Relaxed structures from a DFT study of Ni on Si's site at the C core of the basal 90° Shockley partial in SiC (P63mc)

They can include metastable forms and reference structures, such as a clean host or a free molecule. Learned potentials proposed many of the starting structures, and made any amorphous part.

The defect in the dipole's cell (C448NiSi447, net moment 2 μB), relaxed in r2SCAN:
896
Lattice="19.5527 -20.1928 -1.5565 17.7566 20.1928 1.5522 0 0 12.3107" pbc="T T T"
Si 8.962 -2.397 -0.16
C 8.889 -5.504 -0.057
C 17.579 -17.965 -0.013
Si 19.37 -17.342 -0.007
C 19.454 -15.449 -0.009
Si 15.938 -14.795 -0.01
Si 21.242 -14.823 -0.01
C 15.97 -12.905 -0.011
C 21.283 -12.921 -0.013
Si 14.205 -12.275 -0.011
Si 19.512 -12.288 -0.011
Si 24.852 -12.309 -0.02
C 14.204 -10.402 -0.012
C 19.521 -10.396 -0.011
C 24.865 -10.397 -0.015
Si 12.429 -9.79 -0.012
Si 17.743 -9.766 -0.011
Si 23.084 -9.755 -0.013
Si 28.433 -9.759 -0.018
C 12.411 -7.916 -0.016
C 17.722 -7.875 -0.01
C 23.076 -7.844 -0.011
C 28.442 -7.83 -0.01
Si 8.883 -7.353 -0.031
Si 14.171 -7.282 -0.012
Si 19.491 -7.242 -0.01
Si 24.858 -7.197 -0.01
Si 30.235 -7.205 -0.018
C 14.129 -5.405 -0.009
C 19.438 -5.352 -0.009
C 24.83 -5.285 -0.005
C 30.261 -5.288 -0.022
Si 10.645 -4.889 -0.014
Si 5.41 -4.812 -0.016
Si 15.874 -4.749 -0.009
Si 21.202 -4.707 -0.011
Si 32.082 -4.689 -0.012
Si 26.619 -4.617 0.03
C 10.648 -3.059 -0.003
C 5.493 -2.926 -0.011
C 15.771 -2.858 -0.005
C 21.087 -2.811 -0.014
C 32.164 -2.783 -0.016
Si 13.984 -2.254 -0.002
Si 3.791 -2.238 0.016
Si 19.267 -2.199 -0.009
Si 24.642 -2.115 0.01
Si 30.376 -2.107 -0.029
C 13.77 -0.368 0.015
C 19.055 -0.314 -0.008
C 36.012 -0.304 -0.004
C 26.564 -2.683 0.09
C 4.056 -0.346 0.076
Si 5.933 0.244 0.131
Si 11.983 0.244 0.08
Si 27.17 0.538 0.37
Si 9.393 0.207 1.235
C 8.068 -3.034 1.381
Si 25.079 0.535 1.401
C 8.961 2.098 1.422
C 20.231 -17.98 1.535
Si 22.038 -17.362 1.539
C 22.118 -15.465 1.531
C 16.806 -15.432 1.528
Si 18.584 -14.808 1.528
Si 23.918 -14.85 1.523
C 13.325 -12.882 1.529
C 18.623 -12.912 1.527
C 23.952 -12.938 1.521
Si 16.856 -12.282 1.527
Si 22.178 -12.295 1.525
C 11.549 -10.41 1.528
C 16.859 -10.398 1.527
C 22.191 -10.394 1.526
C 27.539 -10.406 1.521
Si 9.772 -9.807 1.526
Si 15.084 -9.776 1.527
Si 20.408 -9.762 1.528
Si 25.76 -9.753 1.524
C 9.765 -7.942 1.515
C 15.063 -7.893 1.526
C 20.392 -7.862 1.528
C 25.762 -7.831 1.528
Si 11.53 -7.324 1.529
Si 16.825 -7.257 1.528
Si 22.168 -7.225 1.528
Si 27.549 -7.187 1.533
C 6.256 -5.458 1.521
C 11.51 -5.463 1.534
C 16.773 -5.372 1.529
C 22.12 -5.331 1.529
C 27.558 -5.267 1.545
Si 8.029 -4.881 1.466
Si 13.242 -4.785 1.53
Si 18.527 -4.727 1.529
Si 23.893 -4.675 1.532
Si 29.385 -4.655 1.532
C 2.891 -2.871 1.547
C 13.166 -2.894 1.54
C 18.412 -2.833 1.529
C 23.776 -2.781 1.533
C 29.456 -2.758 1.533
Si 6.372 -2.359 1.537
Si 11.394 -2.305 1.53
Si 16.609 -2.218 1.535
Si 21.939 -2.175 1.53
Si 33.118 -2.173 1.528
C 16.388 -0.332 1.549
C 21.693 -0.293 1.526
C 33.361 -0.281 1.501
Si 19.893 0.328 1.534
Si 35.162 0.336 1.526
Si 29.926 0.395 1.524
C 14.379 2.178 1.539
C 19.723 2.22 1.536
C 24.91 2.387 1.549
Si 5.179 2.797 1.549
Si 10.748 2.761 1.512
Si 16.151 2.82 1.537
Si 21.468 2.865 1.536
Si 31.857 2.894 1.544
C 5.247 4.698 1.537
C 10.684 4.662 1.526
C 16.066 4.712 1.537
C 21.395 4.749 1.542
C 31.92 4.78 1.544
Si 7.054 5.31 1.508
Si 12.467 5.316 1.533
Si 17.836 5.354 1.538
Si 23.146 5.404 1.55
Si 28.425 5.458 1.548
C 7.076 7.231 1.525
C 12.442 7.227 1.536
C 17.797 7.25 1.541
C 23.118 7.283 1.547
C 28.425 7.323 1.543
Si 10.654 7.855 1.534
Si 16.012 7.869 1.539
Si 21.341 7.887 1.543
Si 26.65 7.916 1.549
C 10.658 9.774 1.539
C 16.006 9.764 1.542
C 21.328 9.765 1.542
C 26.644 9.777 1.54
Si 14.229 10.402 1.541
Si 19.558 10.395 1.543
Si 24.867 10.383 1.541
C 14.252 12.309 1.545
C 19.572 12.286 1.545
C 24.866 12.251 1.538
Si 16.041 12.929 1.546
Si 21.348 12.898 1.544
C 16.097 14.824 1.55
C 21.39 14.781 1.546
Si 27.662 -2.092 1.606
C 11.15 -0.414 1.608
C 1.346 -0.317 1.554
Si 3.153 0.303 1.573
Si 14.566 0.285 1.57
C 3.352 2.194 1.554
C 30.083 2.288 1.558
Si 26.662 2.992 1.601
C 26.664 4.847 1.573
Si 17.893 15.449 1.551
C 18.006 17.346 1.558
Si 16.258 17.994 1.554
C 28.156 -0.239 1.736
C 6.747 -0.523 1.771
C 8.277 -0.53 2.5
Si 8.809 -2.358 2.92
Si 8.883 -7.339 3.05
C 8.88 -5.479 3.028
Si 24.684 -2.119 3.042
C 24.411 -0.237 2.998
C 30.82 -0.249 3.015
Si 22.555 0.36 3.045
Si 7.938 2.723 2.977
C 7.951 4.645 3.027
C 17.574 -17.964 3.067
Si 19.366 -17.341 3.071
C 19.452 -15.448 3.068
Si 15.949 -14.782 3.068
Si 21.24 -14.822 3.067
C 15.976 -12.897 3.067
C 21.281 -12.92 3.065
Si 14.208 -12.277 3.069
Si 19.51 -12.288 3.066
Si 24.853 -12.31 3.057
C 14.206 -10.404 3.067
C 19.52 -10.396 3.067
C 24.866 -10.398 3.063
Si 12.432 -9.794 3.066
Si 17.741 -9.767 3.067
Si 23.084 -9.756 3.065
Si 28.432 -9.758 3.063
C 12.418 -7.925 3.063
C 17.72 -7.875 3.067
C 23.077 -7.845 3.067
C 28.442 -7.829 3.073
Si 14.174 -7.283 3.064
Si 19.489 -7.242 3.067
Si 24.859 -7.199 3.067
Si 30.235 -7.205 3.074
C 14.134 -5.406 3.064
C 19.436 -5.353 3.068
C 24.833 -5.289 3.067
C 30.263 -5.288 3.083
Si 5.41 -4.818 3.071
Si 10.62 -4.828 3.055
Si 15.875 -4.747 3.068
Si 21.2 -4.708 3.067
Si 32.089 -4.697 3.074
Si 26.622 -4.62 3.074
C 5.497 -2.94 3.083
C 10.577 -2.933 3.065
C 15.771 -2.853 3.073
C 21.081 -2.816 3.067
C 32.184 -2.802 3.079
C 26.573 -2.687 3.077
Si 3.786 -2.248 3.087
Si 13.981 -2.246 3.081
Si 19.264 -2.2 3.069
Si 30.414 -2.111 3.07
C 13.702 -0.364 3.132
C 3.974 -0.349 3.116
C 19.047 -0.316 3.065
C 36.002 -0.302 3.077
Si 0.504 0.321 3.096
Si 17.248 0.311 3.075
Si 32.564 0.361 3.053
C 6.066 2.133 3.072
C 11.662 2.125 3.08
C 17.07 2.204 3.073
C 22.354 2.247 3.077
C 32.71 2.255 3.077
C 27.526 2.377 3.148
Si 13.453 2.785 3.081
Si 18.824 2.843 3.073
Si 24.07 2.93 3.099
Si 34.485 2.871 3.078
Si 29.276 2.999 3.093
C 13.376 4.683 3.074
C 18.74 4.73 3.076
C 24.029 4.801 3.099
C 29.299 4.851 3.083
Si 9.756 5.284 3.059
Si 15.156 5.336 3.077
Si 20.499 5.373 3.08
Si 25.782 5.445 3.107
Si 31.069 5.436 3.082
C 9.756 7.212 3.071
C 15.121 7.239 3.078
C 20.462 7.262 3.081
C 25.769 7.312 3.091
Si 7.976 7.866 3.067
Si 13.332 7.861 3.077
Si 18.682 7.878 3.08
Si 23.993 7.904 3.086
Si 29.31 7.919 3.083
C 13.332 9.768 3.08
C 18.672 9.765 3.081
C 23.983 9.77 3.081
Si 11.553 10.421 3.079
Si 16.898 10.399 3.081
Si 22.211 10.39 3.082
C 11.569 12.344 3.083
C 16.919 12.297 3.084
C 22.217 12.27 3.082
Si 18.7 12.918 3.085
Si 23.99 12.867 3.077
Si 13.367 12.951 3.083
C 18.755 14.808 3.089
C 13.413 14.852 3.085
Si 20.54 15.427 3.088
Si 15.223 15.467 3.088
C 15.33 17.366 3.09
Si 18.913 17.979 3.098
Si 5.767 0.242 3.156
Si 11.824 0.226 3.192
Si 27.876 0.565 3.442
Si 8.34 0.218 4.317
C 8.064 -3.002 4.512
Si 29.97 0.54 4.472
C 8.794 2.086 4.507
C 20.23 -17.978 4.609
Si 22.036 -17.358 4.613
C 22.118 -15.463 4.605
C 16.804 -15.435 4.607
Si 18.583 -14.81 4.608
Si 23.917 -14.848 4.598
C 13.322 -12.889 4.607
C 18.622 -12.913 4.606
C 23.952 -12.937 4.597
Si 16.856 -12.281 4.607
Si 22.177 -12.294 4.602
C 11.55 -10.41 4.605
C 16.86 -10.398 4.606
C 22.191 -10.394 4.604
C 27.538 -10.407 4.598
Si 9.773 -9.807 4.601
Si 15.084 -9.775 4.605
Si 20.409 -9.761 4.605
Si 25.76 -9.752 4.602
C 9.767 -7.943 4.588
C 15.063 -7.891 4.604
C 20.394 -7.861 4.605
C 25.761 -7.829 4.606
Si 11.529 -7.319 4.594
Si 16.825 -7.257 4.605
Si 22.17 -7.223 4.605
Si 27.544 -7.177 4.612
C 6.26 -5.46 4.603
C 11.508 -5.453 4.589
C 16.773 -5.372 4.606
C 22.127 -5.325 4.606
C 27.535 -5.243 4.624
Si 8.024 -4.865 4.565
Si 13.251 -4.797 4.604
Si 18.528 -4.727 4.607
Si 23.904 -4.668 4.605
Si 29.34 -4.604 4.608
C 2.892 -2.865 4.627
C 13.185 -2.917 4.611
C 18.414 -2.835 4.608
C 23.811 -2.766 4.596
C 29.338 -2.63 4.605
Si 11.422 -2.357 4.634
Si 6.38 -2.297 4.619
Si 16.615 -2.218 4.611
Si 21.951 -2.173 4.599
Si 33.129 -2.174 4.61
C 1.36 -0.317 4.644
C 16.412 -0.332 4.614
C 21.695 -0.293 4.575
C 33.362 -0.282 4.607
Si 14.605 0.288 4.628
Si 19.894 0.327 4.594
Si 35.16 0.337 4.619
Si 25.119 0.387 4.597
C 3.366 2.189 4.638
C 14.399 2.182 4.612
C 19.72 2.22 4.611
C 24.957 2.285 4.63
C 30.141 2.391 4.621
Si 10.683 2.695 4.59
Si 5.199 2.784 4.631
Si 16.163 2.825 4.613
Si 21.462 2.865 4.613
Si 31.891 2.937 4.618
C 10.651 4.628 4.603
C 5.253 4.689 4.616
C 16.072 4.715 4.614
C 21.392 4.751 4.619
C 26.662 4.834 4.649
C 31.94 4.809 4.619
Si 7.06 5.299 4.587
Si 12.451 5.299 4.61
Si 17.84 5.356 4.616
Si 23.139 5.417 4.626
Si 28.425 5.448 4.631
C 7.078 7.226 4.602
C 12.434 7.218 4.614
C 17.799 7.251 4.618
C 23.114 7.291 4.624
C 28.425 7.316 4.624
Si 10.651 7.859 4.61
Si 16.014 7.871 4.617
Si 21.338 7.89 4.621
Si 26.651 7.915 4.627
C 10.657 9.776 4.616
C 16.007 9.765 4.619
C 21.327 9.767 4.621
C 26.644 9.775 4.618
Si 14.23 10.405 4.619
Si 19.557 10.396 4.621
Si 24.868 10.385 4.619
C 14.251 12.312 4.622
C 19.571 12.286 4.623
C 24.868 12.256 4.615
Si 16.041 12.93 4.623
Si 21.347 12.898 4.622
C 16.097 14.825 4.626
C 21.39 14.779 4.626
Si 17.893 15.451 4.628
C 18.005 17.349 4.635
Si 16.254 17.995 4.631
Si 27.38 -2.064 4.672
C 6.594 -0.4 4.7
Si 3.18 0.299 4.672
Si 26.668 2.973 4.675
C 11.034 -0.528 4.844
C 26.894 -0.232 4.797
C 9.491 -0.547 5.541
Si 8.981 -2.378 5.987
C 17.579 -17.965 6.143
Si 19.37 -17.342 6.148
C 19.454 -15.449 6.146
Si 15.938 -14.795 6.145
Si 21.242 -14.823 6.145
C 15.97 -12.905 6.145
C 21.283 -12.921 6.143
Si 14.205 -12.275 6.144
Si 19.512 -12.288 6.144
Si 24.852 -12.308 6.135
C 14.204 -10.402 6.143
C 19.521 -10.396 6.144
C 24.865 -10.397 6.14
Si 12.429 -9.79 6.143
Si 17.743 -9.767 6.144
Si 23.084 -9.755 6.143
Si 28.433 -9.759 6.138
C 12.412 -7.916 6.139
C 17.722 -7.875 6.143
C 23.076 -7.844 6.145
C 28.442 -7.83 6.145
Si 8.885 -7.35 6.125
Si 14.173 -7.284 6.143
Si 19.491 -7.242 6.144
Si 24.858 -7.197 6.146
Si 30.235 -7.205 6.137
C 8.894 -5.499 6.1
C 14.133 -5.408 6.145
C 19.438 -5.352 6.144
C 30.261 -5.288 6.134
Si 10.65 -4.878 6.146
Si 5.41 -4.811 6.14
Si 15.878 -4.75 6.146
Si 21.203 -4.707 6.144
Si 32.082 -4.689 6.144
C 5.493 -2.924 6.145
C 21.089 -2.812 6.14
C 32.164 -2.783 6.139
Si 19.27 -2.199 6.144
Si 30.376 -2.107 6.126
C 19.062 -0.314 6.145
C 24.233 -0.261 6.101
C 30.643 -0.216 6.079
Si 22.489 0.35 6.126
Si 32.497 0.371 6.125
C 11.69 2.14 6.124
C 22.345 2.246 6.148
Si 7.946 2.73 6.09
Si 13.468 2.801 6.143
C 7.954 4.651 6.123
C 13.382 4.692 6.148
Si 9.754 5.294 6.135
C 9.756 7.218 6.146
Si 7.976 7.867 6.144
C 24.83 -5.285 6.15
Si 26.619 -4.617 6.185
C 10.664 -3.04 6.164
C 15.779 -2.859 6.15
C 26.564 -2.683 6.245
Si 13.996 -2.254 6.153
Si 3.791 -2.237 6.172
Si 24.642 -2.115 6.165
C 13.798 -0.365 6.165
C 4.055 -0.344 6.232
C 36.012 -0.304 6.151
Si 0.5 0.323 6.17
Si 12.017 0.259 6.21
Si 17.25 0.309 6.155
C 6.096 2.144 6.187
C 17.069 2.202 6.154
C 32.698 2.256 6.156
C 27.514 2.354 6.226
Si 18.825 2.84 6.153
Si 24.064 2.934 6.153
Si 29.268 2.947 6.176
Si 34.481 2.867 6.159
C 18.74 4.728 6.156
C 24.027 4.803 6.158
C 29.293 4.82 6.169
Si 15.16 5.339 6.151
Si 20.5 5.372 6.158
Si 25.781 5.443 6.181
Si 31.063 5.425 6.16
C 15.123 7.241 6.154
C 20.462 7.261 6.16
C 25.769 7.31 6.168
Si 13.334 7.86 6.152
Si 18.682 7.877 6.159
Si 23.993 7.903 6.163
Si 29.31 7.92 6.16
C 13.333 9.766 6.156
C 18.672 9.765 6.16
C 23.984 9.771 6.159
Si 11.555 10.416 6.156
Si 16.898 10.398 6.159
Si 22.211 10.39 6.159
C 11.575 12.333 6.162
C 16.919 12.297 6.162
C 22.218 12.27 6.16
Si 13.37 12.949 6.163
Si 18.7 12.918 6.163
Si 23.992 12.867 6.156
C 13.419 14.848 6.167
C 18.754 14.809 6.166
Si 20.54 15.43 6.167
Si 15.226 15.466 6.167
C 15.336 17.364 6.171
Si 18.914 17.98 6.178
Si 5.932 0.246 6.287
Si 27.169 0.537 6.525
Si 9.418 0.238 7.39
C 8.074 -3.025 7.528
Si 8.031 -4.874 7.619
Si 25.078 0.535 7.557
C 8.959 2.109 7.568
Si 10.742 2.777 7.649
C 20.231 -17.98 7.691
C 22.119 -15.466 7.686
C 16.806 -15.433 7.683
Si 18.584 -14.808 7.684
Si 23.918 -14.85 7.678
C 13.325 -12.882 7.684
C 18.623 -12.913 7.683
C 23.953 -12.938 7.677
Si 16.856 -12.282 7.682
Si 22.178 -12.295 7.681
C 11.549 -10.41 7.683
C 16.86 -10.399 7.682
C 22.191 -10.394 7.682
C 27.539 -10.407 7.676
Si 9.773 -9.807 7.681
Si 15.084 -9.777 7.683
Si 20.408 -9.762 7.683
Si 25.76 -9.753 7.679
C 9.766 -7.942 7.67
C 15.064 -7.894 7.682
C 20.392 -7.863 7.684
C 25.762 -7.831 7.684
Si 11.531 -7.325 7.684
Si 16.826 -7.26 7.682
Si 22.168 -7.226 7.683
Si 27.549 -7.187 7.689
C 6.258 -5.455 7.676
C 11.513 -5.464 7.689
C 16.777 -5.377 7.683
C 22.12 -5.331 7.684
C 27.557 -5.267 7.701
Si 13.247 -4.791 7.683
Si 18.53 -4.729 7.684
Si 23.893 -4.676 7.687
Si 29.385 -4.655 7.687
C 2.89 -2.871 7.701
C 13.182 -2.904 7.693
C 18.419 -2.836 7.684
C 23.777 -2.781 7.689
C 29.455 -2.758 7.688
Si 6.376 -2.355 7.69
Si 11.428 -2.292 7.706
Si 16.618 -2.221 7.691
Si 21.94 -2.175 7.685
Si 33.118 -2.173 7.683
C 11.194 -0.375 7.733
C 1.345 -0.317 7.709
C 16.408 -0.336 7.698
C 21.694 -0.293 7.682
C 33.361 -0.281 7.657
Si 3.152 0.303 7.728
Si 14.581 0.274 7.721
Si 19.894 0.327 7.69
Si 35.162 0.336 7.681
Si 29.926 0.395 7.679
C 3.352 2.195 7.709
C 14.383 2.169 7.69
C 19.724 2.219 7.692
C 30.083 2.288 7.714
C 24.91 2.386 7.705
Si 5.179 2.799 7.703
Si 16.152 2.817 7.693
Si 21.468 2.864 7.692
Si 31.857 2.894 7.7
C 5.247 4.699 7.692
C 10.68 4.677 7.671
C 16.066 4.709 7.692
C 21.395 4.749 7.698
C 26.664 4.847 7.729
C 31.92 4.78 7.699
Si 7.054 5.31 7.664
Si 12.466 5.316 7.687
Si 17.836 5.353 7.694
Si 23.146 5.404 7.705
Si 28.425 5.458 7.704
C 7.076 7.232 7.681
C 12.442 7.228 7.692
C 17.797 7.249 7.696
C 23.118 7.283 7.702
C 28.425 7.323 7.699
Si 10.653 7.856 7.689
Si 16.011 7.868 7.696
Si 21.341 7.887 7.699
Si 26.65 7.916 7.704
C 10.657 9.774 7.695
C 16.006 9.763 7.698
C 21.329 9.765 7.698
C 26.644 9.777 7.695
Si 14.229 10.402 7.697
Si 19.558 10.395 7.698
Si 24.868 10.384 7.697
C 14.252 12.308 7.701
C 19.572 12.287 7.701
C 24.868 12.253 7.693
Si 16.041 12.929 7.702
Si 21.348 12.899 7.699
C 16.097 14.824 7.705
C 21.391 14.781 7.702
Si 17.893 15.449 7.707
C 18.006 17.346 7.714
Si 16.257 17.994 7.709
Si 27.662 -2.092 7.762
Si 26.662 2.991 7.757
C 6.754 -0.52 7.923
C 28.156 -0.239 7.892
C 8.29 -0.523 8.642
Si 8.813 -2.354 9.067
Si 7.937 2.721 9.132
C 17.574 -17.964 9.222
Si 19.366 -17.341 9.227
C 19.452 -15.448 9.223
Si 15.949 -14.782 9.223
Si 21.24 -14.822 9.223
C 15.976 -12.897 9.223
C 21.282 -12.92 9.22
Si 14.208 -12.277 9.224
Si 19.51 -12.288 9.222
Si 24.854 -12.311 9.213
C 14.207 -10.405 9.223
C 19.52 -10.397 9.222
C 24.867 -10.398 9.218
Si 12.432 -9.795 9.221
Si 17.742 -9.768 9.222
Si 23.084 -9.756 9.22
Si 28.433 -9.759 9.218
C 12.419 -7.927 9.217
C 17.721 -7.876 9.223
C 23.077 -7.845 9.222
C 28.442 -7.83 9.228
Si 8.884 -7.339 9.204
Si 14.174 -7.285 9.22
Si 19.49 -7.243 9.223
Si 24.859 -7.199 9.222
Si 30.235 -7.205 9.23
C 8.881 -5.478 9.18
C 14.136 -5.408 9.221
C 19.436 -5.354 9.224
C 24.832 -5.289 9.223
C 30.263 -5.288 9.239
Si 5.41 -4.817 9.225
Si 10.621 -4.83 9.207
Si 15.882 -4.756 9.224
Si 21.2 -4.709 9.223
Si 32.089 -4.697 9.23
Si 26.622 -4.62 9.23
C 5.497 -2.939 9.234
C 10.578 -2.933 9.212
C 15.789 -2.873 9.228
C 21.082 -2.817 9.223
C 32.184 -2.802 9.234
C 26.572 -2.688 9.233
Si 14.004 -2.266 9.234
Si 3.786 -2.248 9.24
Si 19.265 -2.201 9.226
Si 24.683 -2.119 9.198
Si 30.414 -2.111 9.225
C 19.047 -0.317 9.223
C 36.002 -0.302 9.232
C 24.41 -0.237 9.154
C 30.82 -0.249 9.17
Si 17.247 0.307 9.232
Si 22.554 0.36 9.201
Si 32.564 0.361 9.208
C 6.066 2.133 9.226
C 11.62 2.156 9.198
C 17.068 2.201 9.229
C 22.353 2.246 9.233
C 32.71 2.255 9.232
Si 13.438 2.751 9.223
Si 18.822 2.841 9.229
Si 34.485 2.871 9.233
Si 29.276 2.999 9.248
C 7.952 4.643 9.182
C 13.367 4.668 9.226
C 18.739 4.728 9.232
C 29.299 4.851 9.238
Si 9.756 5.281 9.215
Si 15.151 5.326 9.231
Si 20.498 5.373 9.235
Si 31.07 5.436 9.238
C 9.756 7.21 9.227
C 15.118 7.233 9.233
C 20.462 7.262 9.237
C 25.769 7.311 9.247
Si 7.977 7.865 9.223
Si 13.331 7.859 9.233
Si 18.681 7.877 9.235
Si 23.993 7.904 9.241
Si 29.31 7.919 9.238
C 13.331 9.766 9.236
C 18.672 9.764 9.237
C 23.983 9.771 9.236
Si 11.553 10.419 9.235
Si 16.898 10.398 9.237
Si 22.211 10.391 9.237
C 11.569 12.344 9.239
C 16.919 12.297 9.24
C 22.218 12.271 9.237
Si 18.7 12.918 9.24
Si 23.991 12.869 9.232
Si 13.367 12.951 9.239
C 18.755 14.808 9.244
C 13.413 14.851 9.241
Si 20.54 15.428 9.243
Si 15.223 15.467 9.243
C 15.329 17.366 9.245
C 13.773 -0.418 9.256
C 3.975 -0.349 9.269
Si 5.768 0.242 9.307
Si 0.504 0.321 9.251
C 27.526 2.377 9.303
Si 2.486 2.831 9.251
Si 24.07 2.93 9.254
C 24.029 4.801 9.255
Si 25.782 5.445 9.262
Si 18.912 17.979 9.253
Ni 11.806 0.197 9.428
Si 27.876 0.565 9.598
Si 8.34 0.209 10.467
Si 29.97 0.54 10.628
C 9.766 -7.945 10.743
Si 11.529 -7.323 10.747
C 11.507 -5.458 10.74
Si 8.022 -4.867 10.717
C 8.06 -3.004 10.659
C 21.693 -0.293 10.732
C 8.784 2.075 10.667
Si 10.665 2.665 10.741
Si 7.062 5.296 10.744
C 20.23 -17.978 10.764
Si 22.036 -17.359 10.769
C 22.118 -15.464 10.76
C 16.804 -15.435 10.762
Si 18.583 -14.81 10.763
Si 23.918 -14.848 10.753
C 13.322 -12.889 10.763
C 18.622 -12.913 10.762
C 23.952 -12.937 10.752
Si 16.856 -12.281 10.763
Si 22.178 -12.295 10.758
C 11.55 -10.41 10.76
C 16.86 -10.398 10.762
C 22.191 -10.394 10.759
C 27.539 -10.409 10.754
Si 9.773 -9.808 10.756
Si 15.084 -9.775 10.761
Si 20.409 -9.761 10.76
Si 25.76 -9.753 10.757
C 15.063 -7.892 10.761
C 20.394 -7.861 10.761
C 25.761 -7.829 10.762
Si 16.825 -7.259 10.762
Si 22.17 -7.223 10.761
Si 27.545 -7.178 10.767
C 6.259 -5.461 10.757
C 16.775 -5.376 10.765
C 22.126 -5.325 10.762
C 27.535 -5.243 10.779
Si 13.246 -4.796 10.758
Si 18.528 -4.728 10.763
Si 23.904 -4.668 10.76
Si 29.34 -4.604 10.764
C 2.893 -2.865 10.781
C 13.177 -2.914 10.764
C 18.415 -2.836 10.765
C 23.81 -2.766 10.752
C 29.338 -2.63 10.76
Si 11.409 -2.357 10.775
Si 6.377 -2.299 10.771
Si 16.614 -2.222 10.767
Si 21.951 -2.173 10.755
Si 33.129 -2.174 10.765
Si 27.38 -2.064 10.828
C 1.361 -0.317 10.799
C 16.406 -0.336 10.771
C 33.362 -0.282 10.763
Si 3.181 0.298 10.826
Si 14.579 0.277 10.776
Si 19.891 0.327 10.752
Si 35.16 0.337 10.774
Si 25.119 0.387 10.753
C 3.367 2.189 10.793
C 14.387 2.17 10.764
C 19.718 2.219 10.767
C 24.957 2.285 10.786
C 30.141 2.391 10.777
Si 5.2 2.783 10.787
Si 16.153 2.817 10.766
Si 21.461 2.864 10.769
Si 31.891 2.937 10.774
Si 26.668 2.973 10.83
C 10.65 4.616 10.758
C 5.254 4.688 10.772
C 16.067 4.709 10.769
C 21.392 4.75 10.774
C 26.662 4.834 10.804
C 31.94 4.809 10.775
Si 12.447 5.288 10.763
Si 17.837 5.353 10.771
Si 23.139 5.416 10.781
Si 28.425 5.448 10.787
C 7.079 7.223 10.758
C 12.434 7.212 10.768
C 17.797 7.249 10.773
C 23.114 7.291 10.779
C 28.425 7.316 10.779
Si 10.652 7.854 10.766
Si 16.012 7.867 10.772
Si 21.338 7.89 10.776
Si 26.651 7.915 10.782
C 10.657 9.773 10.772
C 16.006 9.763 10.774
C 21.327 9.767 10.775
C 26.644 9.775 10.773
Si 14.229 10.404 10.774
Si 19.557 10.396 10.776
Si 24.869 10.385 10.774
C 14.252 12.311 10.777
C 19.572 12.286 10.778
C 24.868 12.256 10.77
Si 16.041 12.93 10.778
Si 21.347 12.898 10.777
C 16.096 14.825 10.781
C 21.39 14.779 10.78
Si 17.893 15.451 10.783
C 18.005 17.349 10.791
Si 16.254 17.995 10.787
C 6.592 -0.403 10.85
C 26.894 -0.232 10.953
C 10.922 -0.568 11.107
C 9.459 -0.564 11.726
C 30.643 -0.216 12.235
C 24.234 -0.261 12.257
Si 0.5 0.322 12.325
Si 17.238 0.309 12.313
Si 22.49 0.351 12.281
Si 32.497 0.371 12.28
C 6.095 2.141 12.344
C 11.681 2.128 12.291
C 17.064 2.202 12.309
C 22.345 2.246 12.304
C 32.698 2.256 12.311
Si 7.947 2.723 12.253
Si 13.46 2.793 12.296
Si 18.822 2.839 12.308
Si 24.064 2.934 12.308
Si 29.268 2.947 12.331
Si 34.481 2.867 12.315
C 7.955 4.645 12.281
C 13.379 4.686 12.303
C 18.738 4.727 12.31
C 24.027 4.803 12.313
C 29.293 4.82 12.324
Si 9.757 5.282 12.295
Si 15.157 5.336 12.306
Si 20.499 5.372 12.313
Si 25.781 5.443 12.336
Si 31.063 5.425 12.316
C 9.757 7.211 12.304
C 15.122 7.238 12.31
C 20.462 7.261 12.315
C 25.769 7.31 12.323
Si 7.977 7.864 12.3
Si 13.333 7.857 12.306
Si 18.681 7.877 12.313
Si 23.993 7.903 12.318
Si 29.31 7.92 12.316
C 13.333 9.764 12.311
C 18.671 9.764 12.314
C 23.983 9.77 12.313
Si 11.555 10.415 12.311
Si 16.898 10.398 12.314
Si 22.211 10.39 12.314
C 11.575 12.332 12.317
C 16.919 12.297 12.317
C 22.218 12.27 12.315
Si 13.37 12.948 12.318
Si 18.7 12.918 12.317
Si 23.992 12.866 12.311
C 13.419 14.848 12.322
C 18.754 14.809 12.321
Si 20.54 15.43 12.322
Si 15.226 15.466 12.322
C 15.336 17.364 12.326
Si 18.915 17.98 12.333
C 27.514 2.354 12.382
